Relaxed structures from a DFT study of a Si vacancy near the interface of Si4O5N2 on Si(001)

They can include metastable forms and reference structures, such as a clean host or a free molecule. Learned potentials proposed many of the starting structures, and made any amorphous part.

A periodic cell (H6N22O54Si153, charge +2), relaxed in r2SCAN:
235
Lattice="11.5491 0 0 0 11.5491 0 -0.5436 -0.5228 28.8671" pbc="T T T"
O 10.909 7.285 0.162
O 0.394 11.343 0.311
O 3.305 11.32 0.343
Si 10.298 11.417 0.483
Si 2.191 3.553 0.636
Si 9.292 3.842 0.552
O 5.142 6.021 0.598
Si 4.571 7.536 0.647
Si 4.948 11.257 0.616
Si 5.188 3.275 0.804
Si 9.46 7.442 0.985
Si 2.268 7.587 0.996
Si 1.843 11.347 1.122
Si 9.556 1.788 1.796
O 5.541 8.065 1.851
Si 9.544 9.572 1.943
Si 5.463 5.224 2.029
Si 1.786 5.525 2.004
Si 5.476 1.467 2.143
Si 1.832 1.831 2.227
Si 9.37 5.513 2.215
Si 5.528 9.651 2.301
Si 1.81 9.41 2.372
Si 7.584 1.707 3.248
Si 11.346 1.852 3.396
Si 7.386 5.596 3.407
Si 11.396 5.556 3.405
Si 7.62 9.653 3.382
Si 3.631 5.55 3.5
Si 11.327 9.458 3.497
Si 3.681 1.718 3.631
Si 3.666 9.556 3.747
Si 7.478 3.645 4.719
Si 7.478 7.601 4.689
Si 7.578 -0.069 4.811
Si 11.374 3.704 4.837
Si 11.349 7.492 4.785
Si 11.358 11.446 4.771
Si 3.684 3.695 4.924
Si 3.686 7.488 4.882
Si 3.639 11.442 5.049
Si 9.42 3.675 6.148
Si 9.415 7.556 6.12
Si 9.474 -0.105 6.177
Si 5.639 3.659 6.215
Si 1.691 7.533 6.202
Si 5.635 7.558 6.185
Si 1.662 11.432 6.237
Si 5.657 11.421 6.214
Si 1.707 3.67 6.252
Si 9.272 5.628 7.43
Si 5.659 5.621 7.524
Si 1.724 9.484 7.526
Si 5.616 9.484 7.549
Si 9.429 9.489 7.503
Si 1.736 1.763 7.609
Si 5.623 1.756 7.591
Si 9.44 1.782 7.567
Si 1.79 5.621 7.563
Si 3.685 1.745 8.921
Si 7.531 1.752 8.942
Si 11.365 1.776 8.923
Si 3.703 5.631 8.943
Si 3.654 9.496 8.87
Si 7.534 9.493 8.908
Si 11.359 9.478 8.862
Si 7.544 5.63 8.988
Si -0.17 -0.17 10.337
Si 3.669 -0.172 10.285
Si 7.519 -0.161 10.322
Si 3.708 3.665 10.26
Si 7.519 3.665 10.278
Si 3.682 7.605 10.255
Si 7.531 7.597 10.284
Si -0.148 7.692 10.34
Si -0.145 3.599 10.354
Si 1.809 3.675 11.64
Si 5.607 3.687 11.644
Si 9.439 3.673 11.607
Si 9.463 7.587 11.624
Si 5.591 7.662 11.624
Si 1.776 -0.174 11.685
Si 5.568 -0.161 11.669
Si 9.452 -0.154 11.68
Si 1.781 7.54 11.659
Si 9.491 5.617 12.862
Si 5.541 5.698 12.856
Si 5.569 1.758 13.021
Si 1.762 5.586 12.986
Si 1.748 1.746 13.065
Si 9.459 1.763 13.053
Si 1.806 9.466 13.089
Si 5.622 9.526 13.119
Si 9.461 9.5 13.079
Si 7.518 5.781 14.051
Si -0.207 5.434 14.266
Si 3.704 5.676 14.324
Si -0.177 1.712 14.447
Si 7.484 1.732 14.384
Si 3.683 1.818 14.444
Si -0.146 9.416 14.406
Si 3.724 9.456 14.539
Si 7.559 9.625 14.522
Si 7.333 3.864 15.291
Si -0.121 7.362 15.539
Si 7.535 7.551 15.599
Si -0.179 -0.237 15.812
Si 3.729 -0.098 15.819
Si 3.614 3.81 15.757
Si -0.26 3.612 15.85
Si 3.736 7.474 15.889
Si 7.629 -0.012 16.056
Si 9.068 3.856 16.76
Si 5.629 4.445 16.808
Si 9.489 7.082 16.788
Si 1.684 6.882 16.946
Si 1.748 0.171 17.04
H 1.728 1.67 17.029
Si 5.785 6.8 16.959
Si 1.707 4.372 17.083
Si 5.581 -0.04 17.322
N 9.293 5.425 17.414
Si 9.685 -0.042 17.488
O 8.303 2.75 17.774
O 1.362 7.852 18.233
O 5.357 10.106 18.199
O 6.049 3.951 18.346
N 5.652 1.341 18.431
N 9.776 7.63 18.418
O 10.252 1.117 18.527
O 6.288 6.972 18.509
O 9.471 10.225 18.454
Si 6.905 2.593 18.616
O 1.988 3.699 18.554
Si 9.704 6.001 18.957
Si 1.847 -0.059 19.383
Si 9.386 8.932 19.43
O 11.139 5.437 19.456
N 3.564 -0.109 19.612
O 3.414 8.661 19.554
Si 4.428 9.932 19.554
Si 1.806 8.372 19.698
Si 4.543 1.315 19.804
Si 7.137 7.055 19.897
Si 10.87 1.321 20.042
N 1.048 1.482 19.955
Si 1.927 3.033 20.042
N 7.798 8.658 20.015
O 7.41 2.311 20.114
N 8.484 5.915 20.125
N 1.187 9.988 20.065
N 3.489 2.519 20.577
O 1.357 7.096 20.68
O 7.562 -0.308 20.801
Si 0.445 5.695 20.823
O 10.372 9.021 20.765
O 5.414 9.698 20.809
O 10.599 -0.011 20.906
O 10.146 2.503 20.887
H 6.135 6.826 20.937
O 1.326 4.289 20.975
Si 7.018 9.74 21.073
Si 7.055 1.175 21.244
Si -0.107 10.191 21.191
N 5.373 1.151 21.351
Si 9.011 5.639 21.736
N 10.746 5.866 22.029
H 2.906 0.519 22.093
Si 3.886 1.608 22.085
O 8.62 4.15 22.226
Si 9.257 2.67 22.261
O 8.008 1.642 22.46
O 8.094 6.692 22.558
O 7.319 9.27 22.607
O 0.532 10.373 22.678
Si 7.227 7.816 23.32
O 5.638 7.433 23.368
O 10.192 2.449 23.551
O 3.954 2.046 23.655
H 1.247 4.718 23.743
Si 10.959 6.162 23.718
O 10.799 7.746 24.072
Si 1.007 10.892 24.168
H 7.067 4.38 24.333
N 0.86 5.463 24.308
O 3.223 8.101 24.341
O 2.518 -0.073 24.37
O 9.646 5.532 24.459
O 0.06 0.559 24.637
Si 4.702 7.518 24.684
Si 3.58 1.035 24.916
Si 10.489 1.674 24.932
N 7.833 7.748 24.923
N 0.875 9.488 25.134
N 7.104 4.951 25.166
Si 8.381 6.083 25.312
Si 10.903 8.757 25.341
O 4.912 0.27 25.43
O 4.592 6.033 25.373
O 9.785 9.918 25.426
Si 2.192 8.507 25.547
O 9.205 0.932 25.59
N 5.376 8.623 25.825
O 10.995 2.795 25.971
Si 1.346 5.554 25.96
Si 7.059 8.833 26.034
N 7.272 10.555 26.026
O 3.024 1.946 26.136
Si 5.726 5.149 26.157
O 1.807 7.08 26.223
Si 8.9 11.024 26.226
O 2.471 4.472 26.396
Si 5.937 -0.077 26.651
O 10.872 7.92 26.724
O 2.953 9.379 26.669
N 5.091 3.674 26.788
N 8.863 6.151 26.942
Si 3.397 3.287 26.998
N 0.004 5.26 27.011
Si 4.452 9.107 27.169
O 6.498 1.299 27.305
Si -0.402 3.622 27.337
O 6.28 6.031 27.419
Si 10.452 6.513 27.418
O 7.449 8.383 27.556
O 9.23 11.024 27.825
Si 6.077 2.756 27.909
Si 7.616 6.794 27.934
N 5.1 10.545 27.889
O 0.707 2.826 28.199
O 4.387 7.906 28.238
O 9.886 3.6 28.32
O 7.418 3.456 28.483
H 1.198 7.319 28.514
N 3.183 2.985 28.723

A periodic cell (H6N22O54Si153, charge -2), relaxed in r2SCAN:
235
Lattice="11.5491 0 0 0 11.5491 0 -0.5436 -0.5228 28.8671" pbc="T T T"
O 10.875 7.296 0.179
O 0.349 11.341 0.334
O 3.241 11.305 0.329
Si 10.253 11.417 0.538
Si 9.265 3.839 0.599
O 5.076 6.005 0.628
Si 2.16 3.555 0.684
Si 4.523 7.525 0.676
Si 4.876 11.24 0.68
Si 5.149 3.28 0.865
Si 9.434 7.441 1.037
Si 2.228 7.582 1.057
Si 1.799 11.343 1.161
Si 9.511 1.787 1.844
O 5.539 8.068 1.824
Si 9.494 9.573 1.996
Si 5.404 5.231 2.09
Si 1.743 5.516 2.062
Si 5.407 1.46 2.182
Si 1.794 1.826 2.262
Si 9.338 5.509 2.261
Si 1.762 9.413 2.419
Si 5.452 9.633 2.351
Si 7.518 1.72 3.284
Si 11.313 1.867 3.442
Si 7.336 5.6 3.441
Si 7.547 9.643 3.422
Si 11.358 5.549 3.481
Si 3.574 5.542 3.582
Si 11.287 9.436 3.552
Si 3.62 1.757 3.708
Si 3.602 9.485 3.825
Si 7.422 7.604 4.731
Si 7.559 -0.068 4.839
Si 7.425 3.642 4.758
Si 11.337 11.443 4.795
Si 11.325 3.692 4.917
Si 11.294 7.491 4.873
Si 3.532 7.435 5.04
Si 3.541 3.72 5.061
Si 3.62 11.425 5.056
Si 9.462 -0.108 6.213
Si 5.567 3.692 6.243
Si 9.341 3.74 6.174
Si 5.562 7.525 6.218
Si 9.324 7.482 6.154
Si 5.636 11.422 6.238
Si 1.657 11.425 6.251
Si 1.538 7.389 6.438
Si 1.569 3.812 6.463
Si 1.691 9.474 7.532
Si 9.455 9.455 7.502
Si 1.714 1.766 7.599
Si 5.619 1.771 7.601
Si 9.468 1.812 7.564
Si 5.553 5.622 7.616
Si 9.591 5.624 7.571
Si 5.608 9.471 7.562
Si 1.03 5.62 8.238
Si 3.675 1.765 8.922
Si 7.554 1.768 8.931
Si 3.494 5.632 8.936
Si 7.582 5.629 8.86
Si 3.642 9.484 8.875
Si 7.554 9.481 8.898
Si 11.372 9.481 8.919
Si -0.16 1.782 8.967
Si 0.075 3.846 10.028
Si 0.055 7.435 10.028
Si 7.612 3.714 10.231
Si 7.62 7.551 10.237
Si -0.152 -0.16 10.298
Si 3.683 -0.166 10.271
Si 7.554 -0.159 10.297
Si 3.755 3.692 10.269
Si 3.72 7.584 10.264
Si 9.638 3.724 11.421
Si 9.654 7.548 11.447
Si 5.601 -0.156 11.641
Si 1.831 3.646 11.604
Si 5.693 3.692 11.598
Si 1.797 7.588 11.626
Si 5.671 7.66 11.575
Si 1.793 -0.168 11.676
Si 9.495 -0.149 11.657
Si 9.573 5.621 12.755
Si 5.605 5.699 12.821
Si 9.546 1.827 12.941
Si 1.817 5.595 12.914
Si 1.803 1.763 13.041
Si 5.632 1.77 12.988
Si 9.541 9.446 12.97
Si 1.86 9.466 13.068
Si 5.682 9.52 13.08
Si 7.608 5.777 13.979
Si -0.15 5.446 14.206
Si 7.579 1.757 14.308
Si 3.749 5.678 14.276
Si -0.133 1.72 14.402
Si 3.737 1.82 14.411
Si -0.105 9.421 14.366
Si 7.646 9.611 14.445
Si 3.777 9.467 14.502
Si 7.399 3.873 15.246
Si -0.076 7.365 15.502
Si 7.595 7.546 15.541
Si 3.666 3.814 15.723
Si -0.152 -0.23 15.777
Si 3.788 -0.095 15.794
Si -0.212 3.622 15.802
Si 3.785 7.48 15.846
Si 7.688 -0.002 15.996
Si 9.121 3.863 16.725
Si 9.536 7.084 16.75
Si 5.682 4.451 16.759
Si 5.836 6.803 16.899
Si 1.734 6.883 16.904
Si 1.786 0.176 16.993
H 1.771 1.675 17.034
Si 1.753 4.375 17.041
Si 5.631 -0.031 17.278
Si 9.718 -0.032 17.449
N 9.327 5.431 17.404
O 8.353 2.767 17.769
O 1.406 7.833 18.223
O 5.411 10.126 18.2
O 6.093 3.962 18.32
N 5.693 1.349 18.419
N 9.8 7.64 18.402
O 10.273 1.12 18.527
O 2.017 3.725 18.547
O 6.335 6.987 18.467
O 9.505 10.247 18.452
Si 6.946 2.606 18.583
Si 9.725 6.014 18.935
Si 1.872 -0.048 19.332
Si 9.415 8.945 19.401
O 11.149 5.449 19.47
Si 4.461 9.95 19.528
N 3.59 -0.095 19.6
O 3.444 8.678 19.551
Si 1.834 8.377 19.674
Si 4.573 1.328 19.775
N 1.074 1.494 19.942
Si 7.162 7.072 19.855
Si 10.897 1.327 20.024
Si 1.949 3.047 20.019
N 7.828 8.672 20.005
N 1.214 9.995 20.046
O 7.441 2.32 20.095
N 8.506 5.935 20.115
N 3.509 2.525 20.57
O 1.376 7.111 20.682
O 7.59 -0.304 20.811
Si 0.461 5.71 20.823
O 10.395 9.032 20.751
O 5.436 9.712 20.799
O 10.635 0.002 20.907
O 10.179 2.503 20.897
H 6.158 6.849 20.898
O 1.345 4.301 20.974
Si 7.039 9.742 21.061
Si 7.077 1.187 21.219
Si -0.077 10.197 21.169
N 5.398 1.162 21.334
Si 9.019 5.657 21.724
N 10.755 5.881 22.037
H 2.936 0.501 22.076
Si 3.906 1.599 22.066
O 8.641 4.16 22.21
Si 9.274 2.678 22.257
O 8.019 1.657 22.447
O 8.083 6.689 22.558
O 7.318 9.263 22.599
O 0.549 10.369 22.67
Si 7.216 7.814 23.324
O 5.624 7.437 23.38
O 3.966 2.026 23.643
O 10.177 2.458 23.571
Si 10.942 6.169 23.731
H 1.202 4.702 23.772
O 10.779 7.754 24.084
Si 0.994 10.892 24.167
N 0.837 5.464 24.328
O 3.208 8.087 24.349
O 2.499 -0.058 24.37
H 7.049 4.382 24.352
O 9.621 5.543 24.462
O 0.033 0.553 24.628
Si 4.691 7.513 24.706
Si 3.571 1.042 24.926
N 7.812 7.753 24.93
Si 10.468 1.672 24.953
N 0.857 9.489 25.134
N 7.087 4.952 25.185
Si 8.361 6.089 25.334
O 4.585 6.023 25.381
Si 10.882 8.761 25.362
O 4.885 0.262 25.459
O 9.763 9.921 25.452
O 9.184 0.921 25.599
Si 2.176 8.504 25.555
N 5.352 8.617 25.846
O 10.976 2.786 25.995
Si 1.319 5.55 25.989
O 3.004 1.97 26.122
Si 7.033 8.831 26.055
N 7.242 10.556 26.053
Si 5.709 5.138 26.19
O 1.78 7.081 26.224
Si 8.872 11.023 26.268
O 2.451 4.475 26.41
Si 5.894 -0.091 26.705
O 10.858 7.914 26.732
O 2.938 9.387 26.658
N 5.069 3.67 26.815
Si 3.373 3.289 27.038
N -0.028 5.256 27.025
N 8.843 6.159 26.955
Si 4.422 9.091 27.206
O 6.446 1.294 27.341
Si -0.429 3.615 27.375
O 6.267 6.031 27.436
Si 10.43 6.514 27.448
O 7.432 8.375 27.566
N 5.062 10.522 27.927
O 9.202 11.028 27.853
Si 6.04 2.753 27.974
Si 7.602 6.789 27.976
O 0.692 2.831 28.216
O 4.314 7.85 28.214
O 9.848 3.595 28.333
O 7.401 3.448 28.492
H 1.177 7.296 28.56
N 3.152 2.979 28.742

A periodic cell (H6N22O54Si153, charge +2), relaxed in HSE06:
235
Lattice="11.5491 0 0 0 11.5491 0 -0.5436 -0.5228 28.8671" pbc="T T T"
O 10.909 7.274 0.16
O 0.386 11.346 0.335
O 3.297 11.315 0.356
Si 10.294 11.416 0.504
Si 2.19 3.561 0.647
Si 9.292 3.831 0.555
O 5.139 6.027 0.618
Si 4.937 11.249 0.622
Si 4.569 7.539 0.671
Si 5.172 3.284 0.81
Si 9.464 7.439 0.98
Si 2.268 7.584 1.022
Si 1.839 11.348 1.136
Si 9.56 1.787 1.813
O 5.533 8.064 1.878
Si 5.456 5.226 2.042
Si 1.792 5.523 2.026
Si 9.548 9.568 1.952
Si 5.467 1.467 2.139
Si 1.837 1.834 2.235
Si 9.372 5.511 2.213
Si 5.522 9.654 2.306
Si 1.809 9.413 2.387
Si 7.577 1.706 3.247
Si 11.35 1.855 3.406
Si 7.387 5.594 3.409
Si 11.395 5.555 3.412
Si 7.618 9.652 3.382
Si 3.632 5.556 3.517
Si 11.326 9.457 3.51
Si 3.684 1.723 3.64
Si 3.667 9.56 3.757
Si 7.473 3.64 4.717
Si 7.476 7.601 4.688
Si 7.577 -0.069 4.81
Si 11.374 3.706 4.844
Si 11.349 7.49 4.792
Si 11.36 11.448 4.776
Si 3.686 3.697 4.933
Si 3.688 7.493 4.891
Si 3.641 11.447 5.056
Si 9.414 3.662 6.142
Si 9.413 7.563 6.119
Si 1.663 -0.113 6.239
Si 9.473 -0.105 6.176
Si 5.641 3.659 6.22
Si 1.692 7.544 6.203
Si 5.638 7.562 6.189
Si 5.66 11.423 6.215
Si 1.707 3.669 6.257
Si 9.22 5.623 7.406
Si 5.664 5.624 7.524
Si 1.729 9.49 7.529
Si 9.426 9.492 7.505
Si 1.74 1.764 7.614
Si 5.626 1.756 7.593
Si 9.436 1.778 7.569
Si 1.822 5.628 7.553
Si 5.62 9.487 7.55
Si 3.689 1.745 8.923
Si 7.531 1.749 8.945
Si 11.365 1.768 8.917
Si 3.659 9.502 8.871
Si 7.535 9.499 8.91
Si 11.361 9.491 8.854
Si 3.716 5.636 8.953
Si 7.535 5.631 9.004
Si -0.168 -0.168 10.342
Si 3.672 -0.169 10.288
Si 7.522 -0.16 10.327
Si 3.714 3.665 10.259
Si 7.52 3.662 10.28
Si 3.688 7.614 10.257
Si 7.534 7.605 10.286
Si -0.145 3.57 10.372
Si -0.139 7.729 10.357
Si 1.819 3.682 11.641
Si 5.61 3.686 11.645
Si 9.434 3.674 11.613
Si 9.463 7.593 11.627
Si 5.596 7.669 11.626
Si 1.78 -0.17 11.688
Si 5.571 -0.159 11.672
Si 9.455 -0.151 11.683
Si 1.794 7.549 11.666
Si 5.545 5.699 12.848
Si 9.499 5.622 12.858
Si 5.572 1.76 13.022
Si 1.765 5.592 12.985
Si 1.749 1.753 13.063
Si 9.463 1.765 13.055
Si 1.81 9.473 13.092
Si 5.625 9.53 13.122
Si 9.465 9.504 13.081
Si 7.522 5.785 14.039
Si -0.202 5.441 14.264
Si 3.711 5.679 14.316
Si -0.173 1.72 14.445
Si 7.488 1.734 14.382
Si 3.685 1.822 14.439
Si -0.143 9.421 14.407
Si 3.727 9.459 14.539
Si 7.562 9.63 14.522
Si 7.34 3.87 15.28
Si -0.117 7.366 15.539
Si 7.539 7.548 15.587
Si 3.618 3.815 15.747
Si -0.178 -0.228 15.808
Si 3.728 -0.092 15.815
Si -0.258 3.621 15.845
Si 3.746 7.471 15.879
Si 7.628 -0.005 16.057
Si 9.069 3.864 16.755
Si 5.633 4.449 16.793
Si 9.488 7.078 16.782
Si 1.696 6.88 16.935
Si 1.748 0.192 17.029
H 1.726 1.692 16.995
Si 5.795 6.8 16.952
Si 1.712 4.376 17.072
Si 5.573 -0.03 17.319
N 9.298 5.428 17.416
Si 9.685 -0.034 17.483
O 8.294 2.75 17.752
O 1.391 7.845 18.226
O 5.352 10.121 18.195
O 6.047 3.95 18.327
N 5.644 1.352 18.421
N 9.763 7.637 18.406
O 9.469 10.228 18.436
O 10.249 1.116 18.529
O 1.987 3.707 18.543
O 6.304 6.979 18.496
Si 6.901 2.595 18.601
Si 9.702 6.015 18.957
Si 1.848 -0.046 19.371
Si 9.386 8.942 19.418
O 11.135 5.459 19.46
N 3.563 -0.095 19.601
O 3.422 8.674 19.555
Si 4.428 9.948 19.55
Si 1.818 8.377 19.689
Si 4.539 1.328 19.795
N 1.048 1.492 19.942
Si 7.144 7.071 19.89
Si 10.873 1.32 20.04
Si 1.925 3.044 20.032
N 7.802 8.674 20.012
N 1.196 9.994 20.047
O 7.41 2.308 20.094
N 8.487 5.934 20.127
N 3.483 2.526 20.57
O 1.361 7.108 20.673
O 10.383 9.029 20.741
O 7.559 -0.3 20.819
Si 0.446 5.713 20.819
O 5.416 9.715 20.801
O 10.617 -0.013 20.899
O 10.149 2.488 20.899
H 6.134 6.845 20.926
O 1.324 4.303 20.96
Si 7.016 9.747 21.075
Si 7.049 1.187 21.234
Si -0.093 10.19 21.177
N 5.369 1.168 21.334
Si 9.014 5.652 21.736
N 10.749 5.887 22.028
H 2.909 0.519 22.082
Si 3.883 1.613 22.074
O 8.64 4.158 22.214
Si 9.255 2.672 22.265
O 7.99 1.665 22.452
O 8.082 6.691 22.558
O 7.306 9.264 22.603
O 0.545 10.361 22.665
Si 7.214 7.813 23.318
O 5.627 7.433 23.372
O 3.957 2.039 23.645
O 10.166 2.44 23.567
H 1.252 4.74 23.73
Si 10.953 6.17 23.72
O 10.792 7.748 24.088
Si 1.006 10.885 24.157
H 7.068 4.374 24.345
N 0.848 5.462 24.309
O 2.507 -0.06 24.362
O 9.635 5.542 24.447
O 3.222 8.089 24.35
O 0.042 0.54 24.616
Si 4.701 7.513 24.694
Si 3.579 1.036 24.909
Si 10.483 1.657 24.939
N 7.817 7.749 24.921
N 0.877 9.484 25.13
N 7.106 4.951 25.172
Si 8.376 6.091 25.307
O 4.902 0.259 25.43
O 4.602 6.031 25.381
Si 10.906 8.755 25.357
O 9.781 9.904 25.464
O 9.209 0.915 25.611
Si 2.189 8.494 25.551
N 5.368 8.618 25.836
O 11.008 2.765 25.982
Si 1.338 5.545 25.959
Si 7.05 8.832 26.038
N 7.265 10.553 26.041
O 3.037 1.953 26.128
Si 5.733 5.148 26.166
O 1.801 7.069 26.222
Si 8.895 11.015 26.252
O 2.465 4.467 26.392
Si 5.92 -0.084 26.656
O 10.89 7.911 26.733
O 2.947 9.357 26.678
N 5.091 3.678 26.799
N 8.867 6.161 26.933
Si 3.397 3.291 26.998
N -0.006 5.246 27.005
Si 4.445 9.098 27.182
O 6.467 1.295 27.311
Si -0.411 3.609 27.339
O 6.291 6.024 27.429
Si 10.455 6.506 27.417
O 7.446 8.379 27.555
Si 6.063 2.75 27.92
Si 7.623 6.795 27.929
N 5.085 10.54 27.894
O 9.217 11.021 27.852
O 0.687 2.836 28.229
O 9.862 3.585 28.301
O 4.383 7.912 28.265
O 7.403 3.427 28.514
H 1.201 7.298 28.537
N 3.174 2.993 28.721

A periodic cell (H6N22O54Si153, charge +1, net moment 1 μB), relaxed in HSE06:
235
Lattice="11.5491 0 0 0 11.5491 0 -0.5436 -0.5228 28.8671" pbc="T T T"
O 10.902 7.274 0.163
O 0.375 11.341 0.336
O 3.277 11.311 0.343
Si 10.283 11.41 0.517
Si 9.286 3.825 0.568
O 5.124 6.018 0.619
Si 4.916 11.238 0.631
Si 2.183 3.557 0.657
Si 4.557 7.53 0.674
Si 5.163 3.281 0.825
Si 9.459 7.435 0.992
Si 2.257 7.578 1.034
Si 1.827 11.343 1.14
Si 9.549 1.78 1.823
O 5.532 8.06 1.867
Si 1.781 5.516 2.038
Si 9.535 9.563 1.966
Si 5.455 1.454 2.136
Si 5.444 5.225 2.052
Si 1.828 1.826 2.24
Si 9.363 5.506 2.224
Si 5.494 9.647 2.311
Si 1.796 9.411 2.395
Si 7.56 1.712 3.253
Si 11.342 1.851 3.415
Si 11.385 5.548 3.43
Si 7.373 5.596 3.416
Si 7.592 9.653 3.382
Si 3.622 5.548 3.53
Si 11.318 9.443 3.523
Si 3.676 1.717 3.646
Si 3.649 9.533 3.775
Si 7.471 3.639 4.723
Si 7.454 7.612 4.683
Si 7.57 -0.068 4.812
Si 11.327 7.481 4.818
Si 11.353 11.439 4.781
Si 3.679 3.686 4.943
Si 11.358 3.696 4.861
Si 3.648 7.471 4.93
Si 3.635 11.433 5.056
Si 9.365 7.548 6.111
Si 9.468 -0.097 6.184
Si 5.635 3.663 6.224
Si 9.394 3.693 6.153
Si 5.62 7.551 6.193
Si 1.661 11.412 6.243
Si 5.654 11.422 6.219
Si 1.702 3.657 6.267
Si 1.653 7.478 6.264
Si 5.646 5.622 7.545
Si 9.308 5.645 7.454
Si 1.721 9.463 7.533
Si 9.415 9.485 7.492
Si 1.737 1.743 7.61
Si 5.631 1.758 7.595
Si 9.45 1.797 7.567
Si 5.614 9.481 7.55
Si 1.707 5.555 7.672
Si 11.35 9.505 8.849
Si 3.691 1.747 8.922
Si 7.543 1.762 8.941
Si 11.377 1.804 8.929
Si 3.654 9.497 8.873
Si 7.532 9.502 8.91
Si 3.689 5.618 8.95
Si 7.533 5.636 8.968
Si -0.055 3.744 10.224
Si 3.676 -0.169 10.285
Si 7.53 -0.151 10.32
Si -0.164 -0.145 10.332
Si 3.734 3.662 10.273
Si 7.558 3.684 10.27
Si 3.686 7.601 10.251
Si 7.532 7.598 10.273
Si -0.147 7.787 10.396
Si 9.52 3.701 11.537
Si 1.821 3.665 11.631
Si 5.645 3.684 11.635
Si 9.449 7.611 11.638
Si 5.598 7.668 11.617
Si 1.783 -0.165 11.684
Si 5.578 -0.155 11.666
Si 9.463 -0.136 11.677
Si 1.799 7.553 11.671
Si 9.512 5.618 12.837
Si 5.557 5.697 12.841
Si 5.591 1.764 13.018
Si 9.492 1.805 13.015
Si 1.778 5.581 12.973
Si 1.768 1.759 13.06
Si 1.817 9.481 13.091
Si 5.631 9.531 13.114
Si 9.466 9.524 13.083
Si 7.538 5.783 14.026
Si -0.192 5.447 14.252
Si 3.721 5.679 14.308
Si -0.162 1.725 14.431
Si 7.52 1.746 14.358
Si 3.7 1.822 14.434
Si -0.138 9.427 14.404
Si 3.734 9.464 14.535
Si 7.566 9.637 14.521
Si 7.351 3.873 15.273
Si -0.108 7.369 15.532
Si 7.551 7.549 15.575
Si 3.628 3.815 15.742
Si -0.172 -0.219 15.802
Si 3.742 -0.088 15.814
Si -0.248 3.625 15.833
Si 3.756 7.473 15.87
Si 7.638 0.008 16.047
Si 9.079 3.867 16.747
Si 5.643 4.452 16.786
Si 9.498 7.081 16.774
Si 5.805 6.802 16.94
Si 1.706 6.881 16.927
Si 1.756 0.197 17.021
H 1.738 1.697 17.001
Si 1.721 4.377 17.063
Si 5.584 -0.022 17.312
N 9.306 5.431 17.413
Si 9.691 -0.029 17.475
O 8.305 2.758 17.755
O 1.401 7.842 18.224
O 5.367 10.13 18.199
O 6.056 3.956 18.326
N 5.651 1.359 18.42
N 9.767 7.642 18.403
O 9.474 10.235 18.436
O 10.252 1.12 18.53
O 1.992 3.714 18.543
O 6.313 6.985 18.489
Si 6.909 2.601 18.597
Si 9.706 6.019 18.951
Si 1.853 -0.042 19.361
Si 9.391 8.947 19.412
O 11.137 5.464 19.462
Si 4.436 9.955 19.546
N 3.568 -0.09 19.6
O 3.428 8.681 19.555
Si 1.824 8.38 19.684
Si 4.544 1.334 19.79
N 1.053 1.496 19.941
Si 7.149 7.075 19.881
Si 10.878 1.323 20.036
Si 1.929 3.049 20.028
N 7.808 8.678 20.011
N 1.201 9.997 20.044
O 7.416 2.31 20.092
N 8.492 5.938 20.125
N 3.486 2.529 20.57
O 1.366 7.113 20.674
O 10.387 9.033 20.738
O 7.564 -0.299 20.825
Si 0.449 5.717 20.819
O 5.42 9.718 20.801
O 10.624 -0.009 20.899
O 10.155 2.489 20.902
H 6.14 6.85 20.918
O 1.328 4.308 20.961
Si 7.019 9.748 21.074
Si 7.053 1.19 21.231
Si -0.087 10.193 21.173
N 5.373 1.173 21.332
Si 9.017 5.655 21.733
N 10.752 5.889 22.03
H 2.914 0.515 22.078
Si 3.885 1.611 22.072
O 8.645 4.159 22.211
Si 9.258 2.673 22.265
O 7.99 1.669 22.451
O 8.081 6.69 22.556
O 7.304 9.26 22.602
O 0.546 10.362 22.664
Si 7.212 7.81 23.318
O 5.625 7.428 23.372
O 3.958 2.034 23.644
O 10.163 2.436 23.572
H 1.239 4.729 23.736
Si 10.949 6.168 23.723
O 10.788 7.746 24.091
Si 1.002 10.883 24.158
H 7.065 4.372 24.346
N 0.842 5.457 24.313
O 3.219 8.079 24.349
O 2.503 -0.059 24.361
O 9.629 5.541 24.446
O 0.037 0.537 24.62
Si 4.699 7.505 24.696
Si 3.577 1.035 24.912
Si 10.477 1.653 24.945
N 7.813 7.745 24.922
N 0.874 9.48 25.128
N 7.103 4.947 25.175
Si 8.371 6.088 25.312
O 4.896 0.254 25.434
O 4.602 6.022 25.38
Si 10.902 8.753 25.361
Si 2.186 8.488 25.55
O 9.776 9.901 25.469
O 9.204 0.908 25.614
N 5.363 8.612 25.837
O 10.998 2.763 25.987
Si 1.332 5.539 25.964
Si 7.044 8.826 26.042
N 7.257 10.548 26.046
O 3.032 1.954 26.126
Si 5.73 5.14 26.172
O 1.794 7.065 26.22
Si 8.887 11.01 26.263
O 2.461 4.463 26.393
Si 5.909 -0.093 26.667
O 10.887 7.907 26.734
O 2.943 9.354 26.672
N 5.087 3.672 26.804
N 8.863 6.16 26.936
Si 3.392 3.287 27.008
N -0.012 5.242 27.008
Si 4.438 9.087 27.186
O 6.454 1.288 27.319
Si -0.417 3.605 27.349
O 6.289 6.018 27.43
Si 10.451 6.504 27.424
O 7.44 8.372 27.557
Si 6.054 2.745 27.935
Si 7.621 6.789 27.938
N 5.076 10.527 27.899
O 9.208 11.013 27.858
O 0.686 2.833 28.23
O 9.856 3.581 28.308
O 4.366 7.89 28.253
O 7.402 3.419 28.513
H 1.195 7.287 28.546
N 3.167 2.988 28.726
